Relaxed structures: P6/mmm YSi2(10-10) on Fm-3m Cu(111)

5 cells of YSi2(10-10) on 15 of Cu(111), with [2-423] along [3-41]; the film is strained by +2.4% and −0.1% in the plane and −1.3% along its normal. The learned potential PET-MAD placed the film on the substrate, for up to three pairs of terminations. DFT then relaxed up to 6 Å on each side of the interface, with the rest of the substrate held and the rest of the film rigid, and the same atoms of each slab alone.

The interface (90 Cu, 40 Si and 20 Y atoms), relaxed in r2SCAN+rVV10:
150
Lattice="-2.5239 8.7432 0 -8.8338 -2.1858 0 0 0 38.4" pbc="T T F"
Cu -7.571 -1.462 6.93
Cu -8.833 0.724 6.93
Cu -6.309 0.724 6.93
Cu -3.785 0.724 6.93
Cu -1.261 0.724 6.93
Cu -10.095 2.909 6.93
Cu -7.571 2.909 6.93
Cu -5.047 2.909 6.93
Cu -2.523 2.909 6.93
Cu -8.833 5.095 6.93
Cu -6.309 5.095 6.93
Cu -3.785 5.095 6.93
Cu -7.571 7.281 6.93
Cu -5.047 7.281 6.93
Cu -2.523 7.281 6.93
Cu -8.834 -0.734 8.957
Cu -6.31 -0.734 8.957
Cu -3.786 -0.734 8.957
Cu -7.572 1.452 8.957
Cu -5.048 1.452 8.957
Cu -2.524 1.452 8.957
Cu -8.834 3.638 8.957
Cu -6.31 3.638 8.957
Cu -3.786 3.638 8.957
Cu -1.262 3.638 8.957
Cu -10.096 5.823 8.957
Cu -7.572 5.824 8.957
Cu -5.048 5.824 8.957
Cu -2.524 5.824 8.957
Cu -3.786 8.009 8.957
Cu -8.829 -2.184 10.99
Cu -7.567 0.002 10.99
Cu -5.043 0.002 10.99
Cu -2.519 0.002 10.99
Cu -8.829 2.188 10.99
Cu -6.305 2.188 10.99
Cu -3.781 2.188 10.99
Cu -1.257 2.188 10.99
Cu -10.091 4.374 10.99
Cu -7.567 4.374 10.99
Cu -5.043 4.374 10.99
Cu -2.519 4.374 10.99
Cu -8.829 6.559 10.99
Cu -6.305 6.559 10.99
Cu -3.781 6.559 10.99
Cu -8.819 0.712 13.034
Cu -6.292 0.708 13.036
Cu -1.242 0.723 13.046
Cu -10.099 2.912 12.999
Cu -7.573 2.908 13.002
Cu -5.046 2.893 13.012
Cu -2.521 2.903 13.023
Cu -6.304 5.113 13.045
Cu -3.789 5.116 13.013
Cu -7.549 -1.467 13.078
Cu -3.764 0.711 13.053
Cu -8.829 5.126 13.068
Cu -7.542 7.288 13.067
Cu -5.028 7.299 13.085
Cu -2.503 7.316 13.077
Cu -7.542 1.458 15.046
Cu -8.861 3.632 15
Cu -6.299 3.616 15.015
Cu -1.258 3.635 15.031
Cu -3.81 3.667 15.004
Cu -2.503 5.841 15.031
Cu -8.819 -0.755 15.103
Cu -6.265 -0.758 15.121
Cu -5.025 1.422 15.07
Cu -2.485 1.452 15.084
Cu -5.052 5.841 15.106
Cu -3.757 -0.73 15.206
Cu -7.544 5.853 15.157
Cu -3.762 8.042 15.187
Cu -10.072 5.843 15.287
Cu -7.557 0.047 17.023
Cu -3.728 2.299 16.988
Cu -7.629 4.222 16.953
Cu -2.591 4.35 17.015
Cu -8.775 2.135 17.056
Cu -6.251 2.172 17.142
Cu -5.148 4.365 17.137
Cu -3.712 6.448 17.077
Cu -1.218 2.237 17.151
Cu -10.085 4.269 17.212
Cu -5.105 -0.054 17.267
Cu -2.61 0.182 17.318
Cu -6.157 6.64 17.391
Cu -8.719 6.415 17.491
Cu -2.563 8.707 17.499
Si -4.618 1.632 18.882
Si -1.338 4.46 18.87
Si -7.047 5.067 18.883
Si -4.215 7.573 18.937
Si -7.472 -0.987 18.966
Y -7.376 2.01 20.004
Y -4.25 4.651 19.989
Y -1.557 1.588 20.079
Y -10.114 5.072 20.131
Y -4.57 -1.03 20.185
Si -4.424 1.842 21.136
Si -1.422 4.421 21.138
Si -7.226 4.831 21.141
Si -7.462 -0.806 21.222
Si -4.195 7.483 21.207
Si -3.057 0.309 22.334
Si -8.876 0.732 22.314
Si -5.825 3.336 22.298
Si -2.801 5.932 22.32
Si -8.597 6.367 22.338
Y -0.158 0.059 23.509
Y -5.958 0.502 23.496
Y -2.936 3.126 23.486
Y -8.735 3.551 23.486
Y -5.706 6.176 23.496
Si -3.061 0.281 24.625
Si -8.866 0.718 24.625
Si -5.837 3.341 24.625
Si -2.808 5.964 24.625
Si -8.613 6.401 24.625
Si -7.479 -0.812 25.76
Si -4.45 1.811 25.76
Si -1.421 4.434 25.76
Si -7.226 4.871 25.76
Si -4.197 7.494 25.76
Y -4.577 -1.03 26.876
Y -1.548 1.593 26.876
Y -7.353 2.03 26.876
Y -4.325 4.653 26.876
Y -10.13 5.09 26.876
Si -7.477 -0.812 28.075
Si -4.449 1.812 28.075
Si -1.42 4.434 28.075
Si -7.225 4.872 28.075
Si -4.196 7.494 28.075
Si -3.054 0.286 29.243
Si -8.859 0.724 29.243
Si -5.83 3.347 29.243
Si -2.801 5.97 29.243
Si -8.606 6.407 29.243
Y -0.161 0.07 30.448
Y -5.966 0.507 30.448
Y -2.938 3.13 30.448
Y -8.743 3.567 30.448
Y -5.714 6.191 30.448
Si -3.07 0.29 31.518
Si -8.875 0.727 31.518
Si -5.846 3.35 31.518
Si -2.818 5.973 31.518
Si -8.623 6.41 31.518

The strained slab of P6/mmm YSi2(10-10) alone (40 Si and 20 Y atoms), relaxed in r2SCAN+rVV10:
60
Lattice="-2.5239 8.7432 0 -8.8338 -2.1858 0 0 0 25.92" pbc="T T F"
Si -7.494 -0.813 6.678
Si -4.465 1.81 6.678
Si -1.436 4.433 6.678
Si -7.241 4.87 6.678
Si -4.213 7.493 6.679
Y -4.591 -1.031 7.783
Y -1.562 1.592 7.783
Y -7.367 2.029 7.782
Y -4.338 4.652 7.783
Y -10.144 5.089 7.783
Si -7.492 -0.812 8.931
Si -4.464 1.811 8.931
Si -1.435 4.434 8.931
Si -7.24 4.871 8.931
Si -4.212 7.494 8.932
Si -3.077 0.28 10.099
Si -8.882 0.717 10.099
Si -5.853 3.34 10.099
Si -2.825 5.963 10.099
Si -8.63 6.4 10.099
Y -0.174 0.061 11.286
Y -5.979 0.498 11.285
Y -2.951 3.121 11.285
Y -8.756 3.558 11.285
Y -5.727 6.181 11.285
Si -3.076 0.28 12.395
Si -8.881 0.717 12.395
Si -5.852 3.34 12.395
Si -2.824 5.963 12.395
Si -8.629 6.4 12.395
Si -7.494 -0.814 13.53
Si -4.465 1.809 13.53
Si -1.436 4.432 13.53
Si -7.241 4.869 13.53
Si -4.213 7.492 13.53
Y -4.592 -1.031 14.646
Y -1.563 1.591 14.646
Y -7.368 2.029 14.646
Y -4.34 4.652 14.646
Y -10.145 5.089 14.646
Si -7.492 -0.813 15.845
Si -4.464 1.81 15.845
Si -1.435 4.433 15.845
Si -7.24 4.87 15.845
Si -4.211 7.493 15.845
Si -3.069 0.285 17.013
Si -8.874 0.722 17.013
Si -5.845 3.345 17.013
Si -2.816 5.968 17.013
Si -8.621 6.405 17.013
Y -0.176 0.069 18.217
Y -5.982 0.506 18.217
Y -2.953 3.129 18.217
Y -8.758 3.566 18.217
Y -5.729 6.189 18.217
Si -3.085 0.288 19.287
Si -8.89 0.725 19.287
Si -5.862 3.348 19.287
Si -2.833 5.971 19.287
Si -8.638 6.408 19.287
